Relaxed structures: Fm-3m Pt(100) on Fm-3m KCl(100)

5 cells of Pt(100) on 2 of KCl(100), with [031] along [001]; the film is strained by +0.3% and +0.3% in the plane and −0.4% along its normal. The learned potential PET-MAD placed the film on the substrate, for up to three pairs of terminations. DFT then relaxed up to 6 Å on each side of the interface, with the rest of the substrate held and the rest of the film rigid, and the same atoms of each slab alone.

The interface (Cl12K12Pt30), relaxed in r2SCAN+rVV10:
54
Lattice="4.4126 4.4126 0 -4.4126 4.4126 0 0 0 43.2" pbc="T T F"
Cl -0.002 0.002 7.485
K -2.207 2.208 7.511
K 2.205 2.208 7.511
Cl -0.002 4.414 7.485
Cl -2.204 2.209 10.603
Cl 2.209 2.209 10.603
K -4.405 4.418 10.603
K 0.007 4.418 10.603
Cl 0 0 13.728
K -2.206 2.206 13.728
K 2.206 2.206 13.728
Cl 0 4.413 13.728
K 0 0 16.848
Cl -2.206 2.206 16.848
Cl 2.206 2.206 16.848
K 0 4.413 16.848
K 2.196 2.206 19.916
Cl -0.008 4.417 19.961
Cl 4.403 4.411 19.961
K 2.202 6.621 19.997
Cl 2.181 2.2 22.893
K -0.013 4.415 23.099
K 4.388 4.407 23.099
Cl -2.212 2.213 23.37
Pt -2.149 2.251 25.857
Pt 0.515 1.353 26.103
Pt 1.372 3.987 26.107
Pt -1.263 4.913 26.109
Pt -0.41 7.544 26.113
Pt -0.42 3.118 27.964
Pt -3.029 3.977 27.966
Pt 3.136 4.922 27.965
Pt 0.524 5.778 27.966
Pt -2.155 6.655 28.02
Pt 0.485 1.359 29.914
Pt -2.154 2.242 29.921
Pt 1.374 4.014 29.913
Pt -1.272 4.882 29.914
Pt -0.382 7.537 29.913
Pt -0.39 3.124 31.858
Pt -3.038 4.007 31.858
Pt 3.14 4.89 31.858
Pt 0.492 5.772 31.858
Pt -2.155 6.655 31.858
Pt 0.493 1.36 33.81
Pt -2.154 2.242 33.81
Pt 1.376 4.007 33.81
Pt -1.272 4.89 33.81
Pt -0.389 7.537 33.81
Pt -0.388 3.127 35.714
Pt -3.036 4.009 35.714
Pt 3.142 4.892 35.714
Pt 0.494 5.774 35.714
Pt -2.154 6.657 35.714

The strained slab of Fm-3m Pt(100) alone (Pt30), relaxed in r2SCAN+rVV10:
30
Lattice="4.4126 4.4126 0 -4.4126 4.4126 0 0 0 23.04" pbc="T T F"
Pt 0.5 1.362 6.692
Pt -2.147 2.244 6.692
Pt 1.382 4.009 6.693
Pt -1.265 4.892 6.692
Pt -0.381 7.54 6.693
Pt -0.385 3.124 8.593
Pt -3.033 4.007 8.593
Pt 3.144 4.889 8.594
Pt 0.496 5.772 8.593
Pt -2.151 6.654 8.593
Pt 0.492 1.357 10.544
Pt -2.155 2.24 10.544
Pt 1.374 4.004 10.544
Pt -1.273 4.887 10.544
Pt -0.391 7.534 10.544
Pt -0.391 3.12 12.493
Pt -3.038 4.003 12.493
Pt 3.139 4.885 12.493
Pt 0.492 5.768 12.493
Pt -2.156 6.65 12.493
Pt 0.493 1.355 14.445
Pt -2.155 2.238 14.445
Pt 1.375 4.003 14.445
Pt -1.272 4.885 14.445
Pt -0.39 7.533 14.445
Pt -0.389 3.122 16.348
Pt -3.036 4.004 16.348
Pt 3.141 4.887 16.348
Pt 0.494 5.769 16.348
Pt -2.154 6.652 16.348
